Relaxed structures from a DFT study of the etch step (*Si)2(*SiH)SnF + HF(g) + H2O(g) → (*Si)(*SiH)SnF2 + *SiH + H2O(g) (HF breaking the Sn-Si back bond, with H2O as the proton's relay; Sn in place of the reacting Si atom) on Si(100)-(2×1), with one H on each dimer atom

They can include metastable forms and reference structures, such as a clean host or a free molecule. Learned potentials proposed many of the starting structures, and made any amorphous part.

A slab (FH23Si55Sn), relaxed in r2SCAN+rVV10 with the first 32 atoms held:
80
Lattice="10.8715 0 0 0 10.8715 0 0 0 22.5" pbc="T T F"
H 0.806 0.806 6.005
H 6.239 0.804 6
H 1.912 1.912 6.005
H 7.35 1.914 6
H 3.524 3.524 6.005
H 8.957 3.522 6
H 4.63 4.63 6.005
H 10.068 4.632 6
H 0.804 6.239 6
H 6.242 6.242 6.005
H 7.348 7.348 6.005
H 1.914 7.35 6
H 3.522 8.957 6
H 8.959 8.959 6.005
H 4.632 10.068 6
H 10.066 10.066 6.005
Si 0 0 6.928
Si 5.436 0 6.928
Si 2.718 2.718 6.928
Si 8.154 2.718 6.928
Si 0 5.436 6.928
Si 5.436 5.436 6.928
Si 2.718 8.154 6.928
Si 8.154 8.154 6.928
Si 4.077 1.359 8.287
Si 9.513 1.359 8.287
Si 1.359 4.077 8.287
Si 6.795 4.077 8.287
Si 4.077 6.795 8.287
Si 9.513 6.795 8.287
Si 1.359 9.513 8.287
Si 6.795 9.513 8.287
Si 8.129 0.024 9.642
Si 10.857 2.738 9.644
Si 8.171 5.414 9.638
Si 2.696 5.457 9.646
Si 0.027 8.126 9.643
Si 5.416 8.168 9.644
Si 2.74 10.854 9.638
Si 5.453 2.701 9.652
Si 1.37 1.362 10.929
Si 4.07 4.083 10.94
Si 6.791 6.783 10.929
Si 9.515 9.51 10.909
Si 6.792 1.361 11.083
Si 9.507 4.075 11.063
Si 1.363 6.79 11.089
Si 4.078 9.517 11.063
Si 8.158 8.152 12.227
Si 0.001 10.867 12.227
Si 2.719 2.723 12.268
Si 5.43 5.434 12.268
Si 8.164 2.719 12.474
Si 10.845 5.435 12.468
Si 2.717 8.179 12.469
Si 5.435 10.86 12.474
Si 9.573 1.259 13.714
Si 4.012 1.41 13.738
Si 1.317 3.942 13.715
Si 6.743 4.14 13.739
Si 4.21 6.835 13.716
Si 9.434 6.873 13.723
Si 6.893 9.45 13.714
Si 1.279 9.59 13.724
Si 10.369 8.654 14.947
Si 8.666 10.358 14.941
Si 2.206 0.497 14.955
Si 0.463 2.16 14.955
Si 5.101 3.051 15.017
Si 7.656 5.946 14.955
Si 5.992 7.689 14.957
Sn 3.243 4.909 15.102
H 2.575 0.111 16.348
H 0.085 2.554 16.343
H 5.572 2.577 16.348
H 8.041 5.576 16.348
H 5.598 8.066 16.344
H 10.748 8.274 16.338
H 8.278 10.744 16.33
F 2.718 5.43 16.903

A slab (FH23Si55Sn), relaxed in r2SCAN+rVV10 with the first 32 atoms held:
80
Lattice="10.8715 0 0 0 10.8715 0 0 0 27.5" pbc="T T F"
H 0.806 0.806 6.005
H 6.239 0.804 6
H 1.912 1.912 6.005
H 7.35 1.914 6
H 3.524 3.524 6.005
H 8.957 3.522 6
H 4.63 4.63 6.005
H 10.068 4.632 6
H 0.804 6.239 6
H 6.242 6.242 6.005
H 7.348 7.348 6.005
H 1.914 7.35 6
H 3.522 8.957 6
H 8.959 8.959 6.005
H 4.632 10.068 6
H 10.066 10.066 6.005
Si 0 0 6.928
Si 5.436 0 6.928
Si 2.718 2.718 6.928
Si 8.154 2.718 6.928
Si 0 5.436 6.928
Si 5.436 5.436 6.928
Si 2.718 8.154 6.928
Si 8.154 8.154 6.928
Si 4.077 1.359 8.287
Si 9.513 1.359 8.287
Si 1.359 4.077 8.287
Si 6.795 4.077 8.287
Si 4.077 6.795 8.287
Si 9.513 6.795 8.287
Si 1.359 9.513 8.287
Si 6.795 9.513 8.287
Si 8.129 0.025 9.643
Si 10.856 2.738 9.644
Si 8.171 5.414 9.638
Si 2.696 5.458 9.646
Si 0.027 8.126 9.643
Si 5.416 8.169 9.644
Si 2.74 10.855 9.638
Si 5.452 2.701 9.651
Si 1.37 1.362 10.929
Si 4.07 4.083 10.939
Si 6.791 6.783 10.929
Si 9.515 9.51 10.909
Si 6.791 1.362 11.084
Si 9.507 4.075 11.063
Si 1.363 6.79 11.089
Si 4.078 9.518 11.063
Si 8.157 8.154 12.226
Si 0 10.868 12.226
Si 2.72 2.723 12.267
Si 5.431 5.433 12.267
Si 8.164 2.72 12.474
Si 10.845 5.437 12.468
Si 2.716 8.18 12.468
Si 5.434 10.861 12.474
Si 9.574 1.261 13.713
Si 4.012 1.411 13.739
Si 1.317 3.943 13.714
Si 6.743 4.141 13.74
Si 4.211 6.836 13.714
Si 9.433 6.875 13.722
Si 6.893 9.452 13.714
Si 1.278 9.592 13.723
Si 10.369 8.656 14.947
Si 8.666 10.36 14.94
Si 2.206 0.498 14.955
Si 0.463 2.161 14.956
Si 5.098 3.055 15.016
Si 7.655 5.948 14.955
Si 5.992 7.691 14.956
Sn 3.242 4.911 15.098
H 2.574 0.11 16.347
H 0.085 2.556 16.343
H 8.043 5.58 16.348
H 5.596 8.069 16.343
H 10.749 8.276 16.338
H 8.28 10.746 16.329
H 5.56 2.593 16.356
F 2.72 5.431 16.899

A slab (F2H26OSi55Sn), relaxed in r2SCAN+rVV10 with the first 32 atoms held:
85
Lattice="10.8715 0 0 0 10.8715 0 0 0 27.5" pbc="T T F"
H 0.806 0.806 6.005
H 6.239 0.804 6
H 1.912 1.912 6.005
H 7.35 1.914 6
H 3.524 3.524 6.005
H 8.957 3.522 6
H 4.63 4.63 6.005
H 10.068 4.632 6
H 0.804 6.239 6
H 6.242 6.242 6.005
H 7.348 7.348 6.005
H 1.914 7.35 6
H 3.522 8.957 6
H 8.959 8.959 6.005
H 4.632 10.068 6
H 10.066 10.066 6.005
Si 0 0 6.928
Si 5.436 0 6.928
Si 2.718 2.718 6.928
Si 8.154 2.718 6.928
Si 0 5.436 6.928
Si 5.436 5.436 6.928
Si 2.718 8.154 6.928
Si 8.154 8.154 6.928
Si 4.077 1.359 8.287
Si 9.513 1.359 8.287
Si 1.359 4.077 8.287
Si 6.795 4.077 8.287
Si 4.077 6.795 8.287
Si 9.513 6.795 8.287
Si 1.359 9.513 8.287
Si 6.795 9.513 8.287
Si 8.129 0.024 9.642
Si 10.858 2.738 9.642
Si 8.169 5.415 9.638
Si 2.696 5.459 9.646
Si 0.027 8.128 9.643
Si 5.415 8.168 9.644
Si 2.741 10.853 9.639
Si 5.452 2.701 9.651
Si 1.367 1.358 10.928
Si 4.072 4.086 10.938
Si 6.79 6.784 10.932
Si 9.516 9.512 10.91
Si 6.788 1.358 11.082
Si 9.509 4.077 11.059
Si 1.371 6.799 11.089
Si 4.075 9.511 11.066
Si 8.157 8.155 12.226
Si 0.005 10.862 12.232
Si 2.722 2.719 12.261
Si 5.425 5.438 12.275
Si 8.165 2.717 12.464
Si 10.847 5.448 12.457
Si 2.715 8.185 12.487
Si 5.43 10.854 12.473
Si 9.57 1.262 13.705
Si 4.006 1.401 13.736
Si 1.308 3.944 13.697
Si 6.752 4.139 13.728
Si 4.215 6.847 13.738
Si 9.442 6.88 13.718
Si 6.891 9.449 13.717
Si 1.283 9.599 13.745
Si 0.454 2.173 14.945
Si 7.671 5.94 14.944
Si 8.664 10.362 14.937
Si 2.195 0.516 14.968
Si 5.116 3.035 14.997
Si 6.011 7.68 14.968
Si 10.37 8.661 14.951
Sn 3.26 4.878 15.056
F 2.888 8.407 15.921
H 0.07 2.585 16.327
H 8.063 5.565 16.336
H 10.729 8.277 16.347
H 8.275 10.752 16.326
H 2.552 0.194 16.376
H 5.558 2.593 16.35
H 5.656 8.044 16.368
H 2.709 8.116 16.847
F 2.743 5.213 16.958
H 2.522 6.554 17.851
O 2.435 7.49 18.145
H 3.14 7.636 18.781

A slab (F2H26OSi55Sn), relaxed in r2SCAN+rVV10 with the first 32 atoms held:
85
Lattice="10.8715 0 0 0 10.8715 0 0 0 27.5" pbc="T T F"
H 0.806 0.806 6.005
H 6.239 0.804 6
H 1.912 1.912 6.005
H 7.35 1.914 6
H 3.524 3.524 6.005
H 8.957 3.522 6
H 4.63 4.63 6.005
H 10.068 4.632 6
H 0.804 6.239 6
H 6.242 6.242 6.005
H 7.348 7.348 6.005
H 1.914 7.35 6
H 3.522 8.957 6
H 8.959 8.959 6.005
H 4.632 10.068 6
H 10.066 10.066 6.005
Si 0 0 6.928
Si 5.436 0 6.928
Si 2.718 2.718 6.928
Si 8.154 2.718 6.928
Si 0 5.436 6.928
Si 5.436 5.436 6.928
Si 2.718 8.154 6.928
Si 8.154 8.154 6.928
Si 4.077 1.359 8.287
Si 9.513 1.359 8.287
Si 1.359 4.077 8.287
Si 6.795 4.077 8.287
Si 4.077 6.795 8.287
Si 9.513 6.795 8.287
Si 1.359 9.513 8.287
Si 6.795 9.513 8.287
Si 8.13 0.024 9.642
Si 5.452 2.702 9.65
Si 10.858 2.74 9.643
Si 8.171 5.416 9.637
Si 2.695 5.459 9.649
Si 0.028 8.127 9.646
Si 5.413 8.167 9.644
Si 2.739 10.849 9.635
Si 1.369 1.356 10.922
Si 4.072 4.084 10.939
Si 6.791 6.784 10.929
Si 9.515 9.511 10.913
Si 6.791 1.362 11.079
Si 9.52 4.091 11.06
Si 1.366 6.794 11.097
Si 4.064 9.504 11.065
Si 8.155 8.154 12.228
Si 0.002 10.87 12.231
Si 2.724 2.71 12.256
Si 5.432 5.435 12.271
Si 8.172 2.733 12.451
Si 10.851 5.45 12.484
Si 2.706 8.175 12.497
Si 5.422 10.852 12.454
Si 9.566 1.282 13.696
Si 4.017 1.398 13.726
Si 1.337 3.939 13.703
Si 6.757 4.137 13.727
Si 4.218 6.829 13.735
Si 9.438 6.898 13.739
Si 6.877 9.458 13.697
Si 1.261 9.594 13.747
Si 0.466 2.165 14.938
Si 7.66 5.947 14.948
Si 8.627 10.402 14.915
Si 2.21 0.502 14.957
Si 5.133 3.021 14.994
Si 6.001 7.696 14.96
Si 10.321 8.709 14.967
Sn 3.278 4.868 15.088
F 1.429 6.749 15.558
H 0.084 2.572 16.328
H 5.602 2.55 16.328
H 8.046 5.572 16.344
H 0.936 6.362 16.341
H 5.612 8.073 16.35
H 8.226 10.801 16.297
H 2.576 0.131 16.355
H 10.593 8.424 16.401
F 2.912 4.941 17.051
H 10.698 4.959 17.276
O 0.47 5.642 17.49
H 1.335 5.187 17.6

A slab (F2H26OSi55Sn), relaxed in r2SCAN+rVV10 with the first 32 atoms held:
85
Lattice="10.8715 0 0 0 10.8715 0 0 0 27.5" pbc="T T F"
H 0.806 0.806 6.005
H 6.239 0.804 6
H 1.912 1.912 6.005
H 7.35 1.914 6
H 3.524 3.524 6.005
H 8.957 3.522 6
H 4.63 4.63 6.005
H 10.068 4.632 6
H 0.804 6.239 6
H 6.242 6.242 6.005
H 7.348 7.348 6.005
H 1.914 7.35 6
H 3.522 8.957 6
H 8.959 8.959 6.005
H 4.632 10.068 6
H 10.066 10.066 6.005
Si 0 0 6.928
Si 5.436 0 6.928
Si 2.718 2.718 6.928
Si 8.154 2.718 6.928
Si 0 5.436 6.928
Si 5.436 5.436 6.928
Si 2.718 8.154 6.928
Si 8.154 8.154 6.928
Si 4.077 1.359 8.287
Si 9.513 1.359 8.287
Si 1.359 4.077 8.287
Si 6.795 4.077 8.287
Si 4.077 6.795 8.287
Si 9.513 6.795 8.287
Si 1.359 9.513 8.287
Si 6.795 9.513 8.287
Si 8.13 0.025 9.642
Si 10.857 2.738 9.644
Si 8.172 5.413 9.639
Si 2.695 5.457 9.646
Si 0.026 8.126 9.643
Si 5.416 8.167 9.642
Si 2.739 10.856 9.638
Si 5.452 2.702 9.651
Si 1.37 1.364 10.931
Si 4.068 4.082 10.939
Si 6.795 6.787 10.928
Si 9.513 9.509 10.91
Si 6.795 1.365 11.082
Si 9.515 4.079 11.065
Si 1.355 6.783 11.089
Si 4.077 9.516 11.059
Si 8.163 8.149 12.231
Si -0.001 10.867 12.226
Si 2.715 2.729 12.275
Si 5.434 5.432 12.261
Si 8.171 2.724 12.472
Si 10.84 5.439 12.487
Si 2.706 8.178 12.457
Si 5.437 10.86 12.464
Si 9.576 1.262 13.715
Si 4.016 1.402 13.727
Si 1.307 3.941 13.739
Si 6.753 4.148 13.735
Si 4.211 6.847 13.698
Si 9.425 6.872 13.744
Si 6.892 9.455 13.705
Si 1.273 9.583 13.718
Si 2.215 0.481 14.943
Si 5.982 7.7 14.945
Si 8.664 10.361 14.937
Si 0.475 2.142 14.962
Si 5.118 3.039 14.996
Si 7.638 5.959 14.968
Si 10.364 8.655 14.952
Sn 3.278 4.895 15.055
F 10.611 5.267 15.908
H 2.589 0.092 16.336
H 5.57 8.085 16.327
H 10.747 8.297 16.348
H 8.274 10.752 16.324
H 0.109 2.494 16.365
H 5.557 2.601 16.352
H 7.958 5.6 16.376
H 0.036 5.23 16.849
F 2.944 5.391 16.962
H 1.599 5.272 17.873
O 0.663 5.199 18.171
H 0.584 4.339 18.591

A slab (F2H24Si55Sn), relaxed in r2SCAN+rVV10 with the first 32 atoms held:
82
Lattice="10.8715 0 0 0 10.8715 0 0 0 27.5" pbc="T T F"
H 0.806 0.806 6.005
H 6.239 0.804 6
H 1.912 1.912 6.005
H 7.35 1.914 6
H 3.524 3.524 6.005
H 8.957 3.522 6
H 4.63 4.63 6.005
H 10.068 4.632 6
H 0.804 6.239 6
H 6.242 6.242 6.005
H 7.348 7.348 6.005
H 1.914 7.35 6
H 3.522 8.957 6
H 8.959 8.959 6.005
H 4.632 10.068 6
H 10.066 10.066 6.005
Si 0 0 6.928
Si 5.436 0 6.928
Si 2.718 2.718 6.928
Si 8.154 2.718 6.928
Si 0 5.436 6.928
Si 5.436 5.436 6.928
Si 2.718 8.154 6.928
Si 8.154 8.154 6.928
Si 4.077 1.359 8.287
Si 9.513 1.359 8.287
Si 1.359 4.077 8.287
Si 6.795 4.077 8.287
Si 4.077 6.795 8.287
Si 9.513 6.795 8.287
Si 1.359 9.513 8.287
Si 6.795 9.513 8.287
Si 2.731 0.005 9.631
Si 8.127 0.024 9.642
Si 5.448 2.698 9.65
Si 10.862 2.739 9.65
Si 8.181 5.41 9.649
Si 2.693 5.455 9.647
Si 0.025 8.119 9.641
Si 5.42 8.164 9.638
Si 4.052 4.064 10.939
Si 6.785 6.773 10.934
Si 9.509 9.499 10.901
Si 1.372 1.376 10.952
Si 4.085 9.544 11.021
Si 6.79 1.365 11.081
Si 9.537 4.082 11.087
Si 1.366 6.791 11.091
Si 8.156 8.141 12.227
Si 10.862 10.858 12.212
Si 2.725 2.728 12.32
Si 5.411 5.408 12.257
Si 2.716 8.233 12.407
Si 8.165 2.724 12.464
Si 0.01 5.442 12.524
Si 5.436 10.848 12.462
Si 4.207 6.885 13.62
Si 9.547 1.236 13.685
Si 6.748 4.153 13.728
Si 9.43 6.876 13.737
Si 6.876 9.425 13.711
Si 1.278 9.597 13.709
Si 4.017 1.369 13.754
Si 1.334 3.923 13.812
H 3.245 6.104 14.446
Si 10.37 8.662 14.942
Si 8.647 10.347 14.931
Si 2.188 0.479 14.981
Si 0.407 2.108 14.967
Si 5.242 2.923 15.029
Si 7.642 5.954 14.962
Si 5.953 7.674 14.963
Sn 3.111 4.25 15.71
H 5.842 2.335 16.259
H 10.824 2.475 16.333
H 5.531 8.065 16.335
H 10.754 8.29 16.333
H 8.269 10.748 16.316
H 2.549 0.051 16.359
H 8.018 5.57 16.353
F 3.219 5.792 16.868
F 2.443 3.009 17.064

A slab (F2H24Si55Sn), relaxed in r2SCAN+rVV10 with the first 32 atoms held:
82
Lattice="10.8715 0 0 0 10.8715 0 0 0 27.5" pbc="T T F"
H 0.806 0.806 6.005
H 6.239 0.804 6
H 1.912 1.912 6.005
H 7.35 1.914 6
H 3.524 3.524 6.005
H 8.957 3.522 6
H 4.63 4.63 6.005
H 10.068 4.632 6
H 0.804 6.239 6
H 6.242 6.242 6.005
H 7.348 7.348 6.005
H 1.914 7.35 6
H 3.522 8.957 6
H 8.959 8.959 6.005
H 4.632 10.068 6
H 10.066 10.066 6.005
Si 0 0 6.928
Si 5.436 0 6.928
Si 2.718 2.718 6.928
Si 8.154 2.718 6.928
Si 0 5.436 6.928
Si 5.436 5.436 6.928
Si 2.718 8.154 6.928
Si 8.154 8.154 6.928
Si 4.077 1.359 8.287
Si 9.513 1.359 8.287
Si 1.359 4.077 8.287
Si 6.795 4.077 8.287
Si 4.077 6.795 8.287
Si 9.513 6.795 8.287
Si 1.359 9.513 8.287
Si 6.795 9.513 8.287
Si 8.13 0.026 9.642
Si 5.456 2.706 9.65
Si 10.861 2.734 9.638
Si 8.149 5.423 9.631
Si 2.698 5.46 9.647
Si 0.034 8.129 9.641
Si 5.414 8.163 9.65
Si 2.744 10.844 9.649
Si 1.381 1.368 10.933
Si 4.089 4.102 10.938
Si 9.526 9.516 10.901
Si 9.481 4.069 11.021
Si 6.778 6.782 10.952
Si 6.789 1.363 11.081
Si 1.363 6.788 11.092
Si 4.071 9.488 11.087
Si 8.167 8.163 12.212
Si 0.013 10.87 12.226
Si 2.746 2.742 12.257
Si 5.426 5.428 12.32
Si 10.792 5.438 12.407
Si 8.177 2.717 12.462
Si 2.712 8.144 12.524
Si 5.43 10.86 12.464
Si 1.269 3.947 13.62
Si 9.601 1.278 13.711
Si 4.001 1.406 13.728
Si 9.429 6.876 13.709
Si 6.918 9.478 13.685
Si 1.278 9.595 13.737
Si 6.785 4.137 13.754
Si 4.231 6.819 13.812
H 2.051 4.91 14.444
Si 10.363 8.656 14.942
Si 8.679 10.379 14.931
Si 2.2 0.512 14.963
Si 0.48 2.2 14.963
Si 5.231 2.912 15.029
Si 7.675 5.966 14.981
Si 6.046 7.746 14.967
Sn 3.903 5.042 15.71
H 5.819 2.313 16.26
H 0.089 2.622 16.335
H 5.678 8.2 16.333
H 10.735 8.271 16.333
H 8.277 10.758 16.316
H 2.584 0.135 16.353
H 8.102 5.605 16.359
F 2.36 4.929 16.867
F 5.14 5.71 17.066
